Relaxed structures from a DFT study of interstitial H near the interface of ZrO2/SiO2 on Si(001)

They can include metastable forms and reference structures, such as a clean host or a free molecule. Learned potentials proposed many of the starting structures, and made any amorphous part.

A periodic cell (H5O130Si122Zr33, charge -1), relaxed in r2SCAN:
290
Lattice="10.8885 0 0 0 10.8885 0 1.0815 -0.3679 38.1182" pbc="T T T"
O 2.86 2.752 0.13
O 8.323 8.116 0.19
Si 4.044 3.872 0.302
Si 9.461 9.278 0.296
Si 1.607 1.748 0.437
Si 2.017 7.061 0.408
Si 4.111 9.394 0.441
Si 7.209 6.978 0.526
Si 7.519 1.803 0.592
Si 9.189 3.583 0.629
Si 2.83 0.06 1.632
Si 0.251 8.161 1.557
Si 8.486 0.027 1.749
Si 5.684 2.792 1.658
Si 3.05 5.48 1.748
Si 8.314 5.387 1.822
Si 5.639 8.201 1.767
Si 0.116 2.774 1.877
Si 4.281 1.395 2.984
Si 9.806 6.798 3.008
Si 1.53 9.537 3.019
Si 1.578 4.169 3.097
Si 7.04 9.575 3.082
Si 9.798 1.301 3.22
Si 6.923 4.104 3.186
Si 4.36 6.819 3.169
Si 5.634 0.057 4.4
Si 2.947 2.749 4.404
Si 2.922 8.209 4.413
Si 8.443 8.17 4.385
Si 0.269 -0.044 4.519
Si 8.357 2.712 4.458
Si 0.232 5.503 4.469
Si 5.66 5.489 4.578
Si 1.61 1.389 5.815
Si 6.998 1.366 5.811
Si 4.267 4.094 5.836
Si 9.752 4.088 5.797
Si 7.143 6.809 5.807
Si 1.587 6.857 5.816
Si 9.742 9.513 5.827
Si 4.255 9.613 5.765
H 4.567 7.041 5.94
Si 5.475 7.996 6.96
Si 8.323 -0.044 7.158
Si 2.949 0.052 7.191
Si 0.202 2.715 7.159
Si 5.645 2.73 7.163
Si 8.434 5.443 7.194
Si 2.908 5.468 7.178
Si 0.21 8.164 7.189
Si 6.924 9.447 8.446
Si 9.696 1.337 8.49
Si 1.554 4.104 8.516
Si 7.006 4.089 8.522
Si 1.579 9.533 8.527
Si 4.327 1.384 8.562
Si 4.264 6.78 8.576
Si 9.753 6.816 8.576
Si 5.713 -0.005 9.867
Si 11.05 -0.025 9.854
Si 8.344 2.699 9.876
Si 2.954 2.782 9.868
Si 5.652 5.439 9.909
Si 11.101 5.441 9.918
Si 2.946 8.182 9.91
Si 8.338 8.192 9.873
Si 1.559 1.375 11.103
Si 9.68 4.08 11.223
Si 4.358 9.546 11.228
Si 7.015 1.346 11.305
Si 4.317 4.095 11.311
Si 1.577 6.821 11.261
Si 6.998 6.819 11.251
Si 9.69 9.525 11.282
Si 2.965 0.085 12.437
Si 11.059 2.654 12.464
Si 2.965 5.511 12.64
Si 8.339 5.46 12.608
Si 11.094 8.173 12.614
Si 8.325 -0.041 12.72
Si 5.676 2.716 12.693
Si 5.679 8.179 12.659
Si 1.528 4.037 13.748
Si 1.663 9.604 13.78
Si 4.277 1.307 13.972
Si 9.78 1.322 13.961
Si 9.728 6.811 13.975
Si 7.012 4.117 14.063
Si 4.255 6.913 14.081
Si 6.998 9.48 14.187
Si 2.621 2.511 15.102
Si 10.937 5.179 15.11
Si 0.556 0.185 15.197
Si 8.728 2.97 15.225
Si 5.851 5.763 15.347
Si 3.275 8.764 15.25
Si 5.088 10.391 15.278
Si 8.231 7.844 15.494
O 1.563 1.39 15.665
O 9.846 4.08 15.734
O 7.053 6.763 15.828
H 0.838 5.803 16.197
O 3.058 3.325 16.448
O 8.174 2.203 16.567
O 11.193 10.246 16.604
H 5.356 -0.071 16.684
O 2.482 8.636 16.724
O 5.11 5.4 16.762
O 8.9 8.109 16.991
Si 1.279 9.354 17.561
Si 2.589 3.384 17.989
O 6.479 3.563 17.975
O 10.02 5.925 18.032
Si 7.865 2.732 18.058
O 1.067 3.985 18.117
Si 5.305 4.657 18.168
Si 9.776 7.518 18.225
O 11.218 8.251 18.272
O 2.663 1.903 18.615
O 9.229 3.484 18.562
O 3.821 4.208 18.684
Si 10.504 4.51 18.675
O 1.968 10.252 18.725
O 7.474 1.518 19.029
O 5.917 5.597 19.345
Si 2.061 0.75 19.551
O 8.996 7.755 19.665
O 11.45 1.252 19.946
O 6.643 10.11 20.037
Si 7.534 0.567 20.313
O 10.741 4.767 20.252
O 9.12 0.245 20.521
O 2.94 0.567 20.897
Si 6.374 5.209 20.85
Si 10.392 1.022 21.119
O 7.828 4.569 21.119
Si 9.197 8.012 21.256
Zr 5.968 8.821 21.358
O 5.3 4.155 21.497
O 6.354 6.671 21.573
O 10.385 8.964 21.61
O 7.07 1.232 21.706
O 3.265 5.752 21.744
O 10.031 2.412 21.94
Zr 9.73 4.473 21.858
O 4.119 8.235 21.969
O 9.333 6.612 22.124
O 7.855 8.602 22.076
O 2.866 3.139 22.208
Si 3.909 4.358 22.258
O 1.53 7.651 22.253
O 11.053 0.282 22.408
Si 3.008 7.168 22.466
O 5.333 10.319 22.64
Zr 3.17 1.018 22.812
O 11.307 4.812 23.207
Zr 0.675 9.217 23.197
Zr 7.586 6.64 23.392
O 2.568 9.951 23.369
Zr 6.588 0.863 23.608
O 4.899 1.967 23.678
O 1.623 1.801 23.823
O 3.869 4.58 23.917
O 6.472 5.016 23.924
Zr 10.438 1.535 24.046
O 8.865 4.875 24.004
O 8.419 1.999 24.084
O 3.338 7.189 24.134
O 5.884 7.625 24.125
Zr 1.861 3.822 24.227
Zr 4.429 9.201 24.221
Zr 10.429 6.02 24.823
O 11.462 7.832 24.781
O 10.639 10.602 24.84
O 8.727 7.461 24.864
O 6.252 10.145 24.96
Zr 7.529 3.625 25.137
Zr 5.033 5.936 25.089
O 3.733 0.305 25.177
O 10.994 3.087 25.337
O 6.596 1.677 25.641
O 1.386 5.465 25.562
Zr 4.545 2.206 25.832
O 2.719 3.024 25.993
O 5.6 4.015 26.052
Zr 2.139 7.303 26.137
O 3.728 8.744 26.14
O 6.707 6.273 26.441
O 3.762 6.014 26.639
O 8.598 9.769 26.622
O 9.785 6 26.706
Zr 6.799 -0.226 26.859
Zr 8.301 7.593 26.881
Zr 10.519 10.408 26.918
O 1.482 0.783 26.996
O 8.01 3.749 27.043
O 1.297 9.125 27.007
Zr 3.043 10.457 27.03
O 9.934 1.461 27.146
Zr 0.946 2.735 27.248
O 4.729 0.876 27.47
O 6.479 8.832 27.692
Zr 6.509 4.907 28.024
O 9.988 7.967 28.126
O 1.877 6.85 28.193
O 7.286 1.125 28.321
O 10.407 3.932 28.329
O 2.263 3.752 28.452
Zr 8.911 2.483 28.556
O 4.915 3.656 28.59
Zr 3.366 5.463 28.648
O 8.033 6.193 28.681
Zr 9.973 5.882 28.892
O 5.218 6.387 28.997
O 2.827 9.659 29.01
O 10.624 10.345 29.031
Zr 0.853 8.526 29.138
Zr 5.617 1.863 29.369
O 0.875 1.883 29.523
O 7.312 3.464 29.563
Zr 5.782 8.33 29.552
O 5.421 10.505 29.841
O 3.718 1.502 30.03
O 11.052 6.977 30.278
Zr 2.336 2.962 30.374
O 9.247 1.859 30.463
O 2.866 5.11 30.533
O 7.399 8.212 30.555
Zr 3.597 10.356 30.697
Zr 10.891 0.49 30.775
O 9.562 4.659 30.915
O 4.437 8.482 31.085
O 0.978 9.387 31.054
O 5.848 2.502 31.422
Zr 7.927 3.254 31.59
O 1.952 0.896 31.791
O 1.053 3.686 31.869
Si 7.709 8.416 32.13
O 3.523 3.392 32.24
Si 10.58 4.517 32.154
O 7.072 4.958 32.251
O 9.177 7.873 32.397
Zr 11.178 7.912 32.352
O 9.872 0.069 32.474
O 2.424 7.224 32.451
O 7.445 9.962 32.5
Si 4.84 2.603 32.703
Zr 2.529 5.189 32.672
O 7.814 1.709 32.821
O 11.23 5.841 32.8
O 3.184 9.853 32.893
O 6.516 7.597 32.956
Si 8.399 0.243 33.124
O 4.264 1.12 33.068
Si 2.744 0.498 33.181
O 4.74 5.947 33.174
Zr 4.079 7.979 33.191
O 9.758 3.619 33.266
Si 6.388 5.946 33.299
O 5.453 3.314 34.035
O 11.194 8.743 34.148
O 1.921 0.797 34.5
O 2.418 5.221 34.628
O 8.251 0.067 34.742
O 7.202 5.832 34.702
Si 9.986 3.451 34.93
O 3.401 7.624 35.029
O 11.513 2.897 35.254
O 8.79 2.512 35.435
O 9.251 7.477 35.429
O 3.49 2.552 35.499
O 9.644 4.923 35.487
Si 1.96 1.968 35.639
Si 5.118 2.807 35.574
Si 10.74 8.157 35.583
O 6.203 1.577 35.716
Si 8.489 6.067 35.685
Si 2.424 6.464 35.669
Si 7.816 1.247 35.765
O 11.807 6.993 35.932
O 5.443 3.822 36.803
O 10.798 9.244 36.808
O 1.874 1.277 37.096
O 2.861 5.892 37.117
O 7.862 6.003 37.175
O 8.179 0.781 37.252
H 5.84 9.599 37.345
H 10.754 3.618 37.409
O 4.118 7.887 38.058

A periodic cell (H5O130Si122Zr33, charge +1), relaxed in HSE06:
290
Lattice="10.8885 0 0 0 10.8885 0 1.0815 -0.3679 38.1182" pbc="T T T"
O 2.872 2.723 0.195
Si 4.044 3.853 0.285
O 8.336 8.12 0.257
Si 9.479 9.272 0.271
Si 1.606 1.727 0.423
Si 2.027 7.055 0.364
Si 4.124 9.396 0.432
Si 7.216 6.976 0.505
Si 7.524 1.805 0.572
Si 9.193 3.578 0.629
Si 0.271 8.152 1.535
Si 2.841 0.054 1.628
Si 8.501 0.027 1.717
Si 5.691 2.796 1.656
Si 3.035 5.461 1.718
Si 8.318 5.387 1.813
Si 5.649 8.198 1.755
Si 0.115 2.759 1.866
Si 4.285 1.397 2.97
Si 9.822 6.793 2.981
Si 1.542 9.531 3.009
Si 7.053 9.58 3.045
Si 1.573 4.158 3.078
Si 4.351 6.801 3.126
Si 9.794 1.296 3.206
Si 6.936 4.108 3.174
Si 8.458 8.182 4.336
Si 5.654 0.059 4.365
Si 2.94 2.74 4.385
Si 0.223 5.486 4.448
Si 2.921 8.176 4.388
Si 8.36 2.711 4.45
Si 5.643 5.473 4.544
Si 0.272 10.837 4.503
Si 7.134 6.822 5.75
Si 4.269 9.598 5.722
Si 1.616 1.372 5.803
Si 6.992 1.371 5.796
Si 4.267 4.071 5.82
Si 9.739 4.092 5.792
Si 1.565 6.85 5.796
Si 9.754 9.499 5.807
Si 5.899 8.422 6.934
Si 8.391 0.015 7.118
Si 0.205 2.711 7.146
Si 2.847 5.403 7.129
Si 2.953 0.02 7.187
Si 5.639 2.719 7.162
Si 8.4 5.448 7.19
Si 0.203 8.152 7.185
H 5.045 7.383 7.798
Si 9.723 1.361 8.51
Si 1.529 4.075 8.538
Si 6.998 4.071 8.516
Si 1.563 9.523 8.516
Si 4.313 1.376 8.553
Si 9.749 6.799 8.565
Si 7.085 9.595 8.565
Si 4.057 6.565 8.748
Si 5.682 0.024 9.906
Si 11.051 -0.035 9.861
Si 8.341 2.699 9.884
Si 2.945 2.761 9.878
Si 11.083 5.426 9.924
Si 2.895 8.199 9.946
Si 8.371 8.153 9.914
Si 5.66 5.367 9.961
Si 1.552 1.36 11.116
Si 9.672 4.07 11.24
Si 4.363 9.523 11.249
Si 7.022 1.349 11.329
Si 1.552 6.795 11.285
Si 6.978 6.809 11.27
Si 9.7 9.523 11.306
Si 4.295 4.052 11.353
Si 2.963 0.072 12.444
Si 11.049 2.638 12.475
Si 8.327 5.445 12.621
Si 11.087 8.16 12.635
Si 8.321 -0.054 12.734
Si 5.671 2.695 12.726
Si 2.956 5.499 12.658
Si 5.673 8.164 12.687
Si 1.517 4.024 13.753
Si 1.664 9.59 13.784
Si 4.266 1.286 13.99
Si 9.771 1.307 13.971
Si 9.714 6.8 13.982
Si 7.002 4.108 14.08
Si 4.245 6.901 14.1
Si 6.999 9.464 14.2
Si 2.611 2.506 15.119
Si 10.924 5.165 15.113
Si 0.548 0.166 15.201
Si 8.712 2.947 15.242
Si 3.269 8.757 15.266
Si 5.088 10.374 15.284
Si 5.84 5.75 15.374
Si 8.234 7.834 15.521
O 1.549 1.378 15.625
O 9.829 4.066 15.693
O 7.046 6.76 15.792
H 0.823 5.79 16.195
O 3.022 3.322 16.453
O 8.164 2.18 16.569
O 11.198 10.23 16.593
H 5.371 -0.087 16.682
O 2.483 8.645 16.723
O 5.109 5.4 16.777
O 8.902 8.09 16.997
Si 1.282 9.358 17.582
O 6.467 3.547 17.929
Si 2.567 3.384 18.011
O 10.03 5.925 18.034
Si 7.853 2.722 18.069
O 1.055 3.999 18.125
Si 5.306 4.64 18.188
Si 9.781 7.51 18.254
O 11.22 8.247 18.258
O 9.214 3.492 18.525
O 2.633 1.901 18.613
O 3.816 4.198 18.673
Si 10.489 4.509 18.703
O 1.965 10.265 18.724
O 7.456 1.521 19.042
O 5.932 5.558 19.358
Si 2.048 0.757 19.579
O 9.014 7.76 19.679
O 11.433 1.24 19.959
O 6.633 10.109 20.049
Si 7.517 0.565 20.334
O 10.699 4.747 20.271
O 9.106 0.259 20.523
O 2.928 0.59 20.913
Si 6.368 5.205 20.883
Si 10.374 1.025 21.138
O 7.813 4.556 21.151
Si 9.192 8.007 21.282
Zr 5.966 8.825 21.381
O 5.276 4.17 21.518
O 6.352 6.675 21.576
O 10.373 8.956 21.648
O 7.057 1.228 21.722
O 3.249 5.77 21.764
Zr 9.706 4.473 21.9
O 10.021 2.417 21.953
O 4.126 8.244 21.962
O 9.312 6.601 22.131
O 7.848 8.59 22.083
O 2.852 3.161 22.24
Si 3.889 4.38 22.286
O 1.539 7.689 22.256
O 11.027 0.284 22.425
Si 3.009 7.194 22.475
O 5.366 10.297 22.668
Zr 3.138 1.041 22.837
O 11.274 4.807 23.233
Zr 0.681 9.232 23.21
Zr 7.572 6.653 23.411
O 2.574 9.97 23.368
Zr 6.573 0.873 23.623
O 4.874 1.951 23.68
O 1.595 1.824 23.814
O 3.85 4.604 23.937
O 6.462 5.038 23.939
O 8.847 4.89 24.018
Zr 10.425 1.551 24.055
O 8.406 2.014 24.097
O 3.339 7.219 24.14
O 5.875 7.634 24.137
Zr 4.424 9.219 24.238
Zr 1.845 3.837 24.252
Zr 10.417 6.037 24.83
O 11.454 7.845 24.777
O 10.634 10.632 24.85
O 8.717 7.459 24.874
O 6.225 10.172 24.99
Zr 7.504 3.637 25.142
Zr 5.026 5.947 25.101
O 3.706 0.324 25.189
O 10.997 3.082 25.354
O 6.572 1.699 25.629
O 1.371 5.492 25.555
Zr 4.531 2.208 25.826
O 2.706 3.028 25.991
O 5.584 4.027 26.055
Zr 2.132 7.322 26.135
O 3.702 8.771 26.14
O 6.695 6.284 26.45
O 3.747 6.038 26.636
O 8.598 9.778 26.631
O 9.778 6.013 26.707
Zr 6.804 -0.226 26.869
Zr 8.298 7.596 26.885
Zr 10.516 10.432 26.914
O 1.469 0.794 27.003
O 7.986 3.761 27.04
O 1.279 9.138 27.008
Zr 3.024 10.475 27.034
O 9.932 1.474 27.165
Zr 0.936 2.737 27.257
O 4.708 0.901 27.463
O 6.495 8.84 27.697
Zr 6.5 4.924 28.018
O 9.977 7.954 28.133
O 1.886 6.876 28.188
O 7.261 1.148 28.306
O 10.389 3.936 28.329
Zr 8.888 2.5 28.539
O 2.251 3.768 28.451
O 4.913 3.676 28.596
Zr 3.356 5.478 28.633
O 8.028 6.192 28.673
Zr 9.96 5.887 28.874
O 5.204 6.401 28.984
O 2.795 9.688 29.014
O 10.622 10.346 29.017
Zr 0.833 8.53 29.122
Zr 5.603 1.887 29.345
O 0.888 1.888 29.532
Zr 5.786 8.334 29.54
O 7.299 3.467 29.559
O 5.404 10.495 29.801
O 3.728 1.515 30.04
O 11.043 6.972 30.262
O 9.237 1.86 30.433
Zr 2.343 2.97 30.355
O 2.869 5.113 30.518
O 7.391 8.234 30.551
Zr 10.884 0.493 30.746
Zr 3.608 10.364 30.669
O 9.555 4.635 30.938
O 0.931 9.376 31.038
O 4.443 8.492 31.071
O 5.856 2.492 31.417
Zr 7.922 3.251 31.562
O 1.95 0.877 31.778
O 1.073 3.694 31.853
Si 7.717 8.432 32.117
O 3.531 3.409 32.221
Si 10.594 4.505 32.152
O 7.086 4.94 32.273
Zr 11.167 7.896 32.309
O 2.43 7.225 32.432
O 9.181 7.886 32.385
O 9.883 0.095 32.456
O 7.46 9.975 32.505
Zr 2.53 5.197 32.629
Si 4.836 2.607 32.682
O 7.836 1.731 32.823
O 11.244 5.837 32.777
O 6.532 7.603 32.945
O 3.208 9.857 32.874
Si 8.417 0.261 33.105
O 4.251 1.14 33.076
Zr 4.082 7.978 33.142
Si 2.745 0.492 33.159
O 4.757 5.965 33.16
O 9.81 3.61 33.291
Si 6.401 5.957 33.285
O 5.436 3.31 34.031
O 11.204 8.714 34.126
O 1.931 0.796 34.49
O 2.43 5.23 34.596
O 8.277 0.081 34.732
O 7.212 5.85 34.701
Si 10.012 3.448 34.935
O 3.426 7.638 35.007
O 11.529 2.89 35.309
O 3.501 2.529 35.544
O 8.823 2.513 35.468
O 9.65 4.911 35.513
O 9.278 7.465 35.457
Si 1.971 1.948 35.632
Si 5.123 2.791 35.551
Si 2.455 6.475 35.618
Si 10.769 8.14 35.555
Si 7.833 1.255 35.742
O 6.223 1.583 35.713
Si 8.502 6.061 35.668
O 11.846 7.004 35.95
O 5.441 3.791 36.81
O 10.807 9.225 36.803
O 1.89 1.248 37.099
O 2.896 5.901 37.083
O 7.874 6.009 37.172
O 8.163 0.795 37.252
H 10.767 3.648 37.429
H 5.861 9.609 37.351
O 4.131 7.892 38.085

A periodic cell (H5O130Si122Zr33, net moment 1 μB), relaxed in HSE06:
290
Lattice="10.8885 0 0 0 10.8885 0 1.0815 -0.3679 38.1182" pbc="T T T"
O 2.85 2.735 0.167
O 8.31 8.12 0.227
Si 4.027 3.861 0.293
Si 9.452 9.273 0.282
Si 1.592 1.735 0.428
Si 1.995 7.061 0.387
Si 4.093 9.399 0.447
Si 7.187 6.983 0.507
Si 7.503 1.804 0.589
Si 9.17 3.578 0.638
Si 2.818 0.065 1.638
Si 0.232 8.155 1.559
Si 8.475 0.023 1.732
Si 5.666 2.797 1.664
Si 3.018 5.468 1.727
Si 8.285 5.391 1.808
Si 5.624 8.203 1.763
Si 0.098 2.762 1.869
Si 4.261 1.407 2.984
Si 9.757 6.804 2.998
Si 1.518 9.541 3.014
Si 1.55 4.167 3.082
Si 4.331 6.807 3.141
Si 7.023 9.583 3.065
Si 9.777 1.297 3.212
Si 6.917 4.109 3.179
Si 5.621 0.061 4.376
Si 2.92 2.754 4.396
Si 0.178 5.495 4.429
Si 2.902 8.197 4.392
Si 8.392 8.174 4.387
Si 8.344 2.711 4.459
Si 0.249 10.841 4.517
Si 5.634 5.473 4.552
Si 4.276 9.58 5.742
Si 1.602 1.381 5.808
Si 6.976 1.366 5.802
Si 4.25 4.087 5.827
Si 9.729 4.094 5.794
Si 7.052 6.835 5.823
Si 1.526 6.852 5.76
Si 9.725 9.5 5.819
Si 8.36 0.001 7.138
Si 2.84 5.465 7.094
Si 5.672 8.261 7.094
Si 2.947 0.021 7.174
Si 0.213 2.731 7.156
Si 5.63 2.726 7.163
Si 8.393 5.453 7.186
Si 11.088 8.161 7.18
Si 4.042 7.073 8.265
Si 9.73 1.349 8.506
Si 4.316 1.368 8.548
Si 7.066 4.012 8.509
Si 1.565 4.112 8.524
Si 7.031 9.546 8.533
Si 1.547 9.55 8.514
Si 9.751 6.801 8.56
H 4.935 6.079 9.205
Si 5.7 0.018 9.898
Si 11.051 -0.022 9.854
Si 8.381 2.673 9.892
Si 2.964 2.771 9.861
Si 11.101 5.434 9.913
Si 2.898 8.238 9.894
Si 8.374 8.165 9.897
Si 5.906 5.175 10.129
Si 1.576 1.361 11.103
Si 9.701 4.069 11.235
Si 1.599 6.801 11.243
Si 4.371 9.523 11.229
Si 7.04 1.338 11.325
Si 7.061 6.807 11.31
Si 9.715 9.518 11.295
Si 4.325 4.011 11.372
Si 2.989 0.074 12.437
Si 11.078 2.635 12.463
Si 8.39 5.444 12.65
Si 2.988 5.499 12.63
Si 11.126 8.155 12.608
Si 8.341 -0.065 12.727
Si 5.699 2.671 12.741
Si 5.686 8.156 12.665
Si 1.555 4.018 13.735
Si 1.689 9.589 13.772
Si 4.297 1.265 14.002
Si 9.795 1.304 13.957
Si 9.782 6.8 13.999
Si 7.036 4.099 14.076
Si 4.27 6.891 14.087
Si 7.018 9.449 14.185
Si 2.638 2.496 15.107
Si 10.978 5.152 15.118
Si 0.572 0.166 15.186
Si 8.75 2.948 15.234
Si 3.287 8.742 15.254
Si 5.109 10.345 15.286
Si 5.873 5.744 15.357
Si 8.263 7.827 15.506
O 1.567 1.379 15.629
O 9.873 4.059 15.702
O 7.082 6.746 15.795
H 0.882 5.745 16.216
O 3.038 3.317 16.451
O 8.2 2.185 16.571
O 11.218 10.234 16.588
H 5.391 -0.127 16.689
O 2.498 8.634 16.719
O 5.141 5.395 16.77
O 8.913 8.092 17
Si 1.3 9.356 17.566
O 6.49 3.542 17.948
Si 2.589 3.381 18.002
O 10.052 5.929 18.043
Si 7.88 2.722 18.063
O 1.078 3.996 18.144
Si 5.327 4.638 18.175
Si 9.798 7.516 18.245
O 11.234 8.255 18.264
O 9.234 3.495 18.543
O 2.653 1.902 18.62
O 3.838 4.195 18.669
Si 10.51 4.512 18.701
O 1.982 10.261 18.721
O 7.489 1.519 19.041
O 5.942 5.559 19.357
Si 2.06 0.753 19.567
O 9.032 7.761 19.681
O 11.444 1.235 19.955
O 6.645 10.112 20.052
Si 7.533 0.568 20.333
O 10.713 4.753 20.276
O 9.117 0.253 20.544
O 2.933 0.588 20.913
Si 6.371 5.203 20.879
Si 10.392 1.025 21.138
O 7.816 4.56 21.165
Si 9.2 8.005 21.281
Zr 5.973 8.823 21.371
O 5.279 4.17 21.519
O 6.35 6.672 21.579
O 7.062 1.234 21.719
O 10.37 8.96 21.669
O 3.253 5.773 21.767
Zr 9.716 4.474 21.892
O 10.035 2.416 21.956
O 4.133 8.247 21.972
O 9.321 6.601 22.136
O 7.85 8.582 22.08
O 2.851 3.165 22.24
Si 3.892 4.381 22.284
O 1.544 7.693 22.26
O 11.054 0.29 22.424
Si 3.014 7.196 22.478
O 5.381 10.291 22.665
Zr 3.135 1.044 22.829
O 11.277 4.809 23.237
Zr 0.688 9.236 23.215
Zr 7.574 6.648 23.406
O 2.584 9.972 23.372
Zr 6.577 0.875 23.616
O 4.874 1.947 23.674
O 1.603 1.829 23.822
O 3.854 4.602 23.938
O 6.464 5.036 23.942
O 8.85 4.891 24.023
Zr 10.432 1.555 24.052
O 8.411 2.015 24.097
O 3.343 7.218 24.143
O 5.879 7.63 24.143
Zr 4.433 9.218 24.235
Zr 1.848 3.842 24.255
Zr 10.418 6.041 24.829
O 11.457 7.848 24.781
O 10.635 10.636 24.849
O 8.716 7.459 24.873
O 6.229 10.175 24.989
Zr 7.508 3.638 25.143
Zr 5.029 5.947 25.103
O 3.71 0.326 25.194
O 10.999 3.082 25.357
O 6.573 1.702 25.625
O 1.372 5.495 25.558
Zr 4.532 2.208 25.822
O 2.71 3.032 25.996
O 5.587 4.028 26.057
Zr 2.136 7.325 26.138
O 3.704 8.774 26.139
O 6.695 6.288 26.453
O 3.749 6.039 26.637
O 8.6 9.78 26.631
O 9.779 6.018 26.707
Zr 6.806 -0.22 26.868
Zr 8.299 7.598 26.884
Zr 10.518 10.435 26.916
O 1.471 0.796 27.002
O 7.988 3.765 27.041
O 1.282 9.142 27.009
Zr 3.027 10.477 27.035
O 9.932 1.476 27.168
Zr 0.937 2.739 27.262
O 4.711 0.907 27.464
O 6.49 8.85 27.697
Zr 6.5 4.928 28.02
O 9.978 7.959 28.133
O 1.892 6.883 28.189
O 7.261 1.154 28.305
O 10.39 3.941 28.328
Zr 8.889 2.505 28.542
O 2.25 3.774 28.452
O 4.913 3.686 28.601
Zr 3.359 5.481 28.638
O 8.029 6.197 28.673
Zr 9.96 5.891 28.878
O 5.205 6.409 28.985
O 2.796 9.696 29.018
O 10.621 10.35 29.016
Zr 0.833 8.533 29.126
Zr 5.601 1.893 29.349
O 0.885 1.893 29.528
Zr 5.779 8.344 29.542
O 7.299 3.473 29.559
O 5.405 10.509 29.807
O 3.724 1.525 30.035
O 11.045 6.974 30.259
O 9.238 1.867 30.432
Zr 2.338 2.977 30.359
O 2.865 5.118 30.519
O 7.385 8.242 30.547
Zr 10.881 0.497 30.749
Zr 3.608 10.376 30.675
O 9.553 4.645 30.932
O 0.922 9.381 31.04
O 4.438 8.504 31.07
O 5.849 2.504 31.415
Zr 7.919 3.26 31.567
O 1.945 0.884 31.773
O 1.065 3.7 31.854
Si 7.711 8.435 32.115
O 3.523 3.413 32.221
Si 10.587 4.513 32.153
O 7.074 4.949 32.26
Zr 11.163 7.905 32.322
O 2.423 7.232 32.432
O 9.175 7.886 32.374
O 9.876 0.101 32.453
O 7.457 9.977 32.502
Zr 2.525 5.203 32.639
Si 4.831 2.613 32.684
O 7.828 1.732 32.81
O 11.238 5.844 32.777
O 6.524 7.608 32.939
O 3.196 9.863 32.872
Si 8.41 0.266 33.108
O 4.246 1.14 33.058
Si 2.737 0.5 33.159
O 4.748 5.971 33.153
Zr 4.072 7.984 33.153
O 9.793 3.62 33.285
Si 6.392 5.962 33.282
O 5.429 3.315 34.029
O 11.183 8.73 34.126
O 1.919 0.804 34.483
O 2.429 5.241 34.597
O 8.264 0.089 34.73
O 7.202 5.852 34.691
Si 9.998 3.455 34.936
O 3.415 7.642 35.004
O 11.518 2.898 35.291
O 9.26 7.472 35.439
O 3.489 2.536 35.522
O 8.806 2.518 35.452
O 9.635 4.92 35.504
Si 1.96 1.956 35.633
Si 5.112 2.799 35.558
Si 2.441 6.483 35.63
Si 10.748 8.152 35.561
O 6.21 1.586 35.705
Si 8.486 6.07 35.672
Si 7.821 1.26 35.75
O 11.827 7.008 35.925
O 5.429 3.8 36.808
O 10.792 9.228 36.806
O 1.877 1.255 37.092
O 2.869 5.914 37.092
O 7.848 6.019 37.163
O 8.155 0.803 37.253
H 10.729 3.626 37.424
H 5.824 9.603 37.355
O 4.088 7.904 38.091
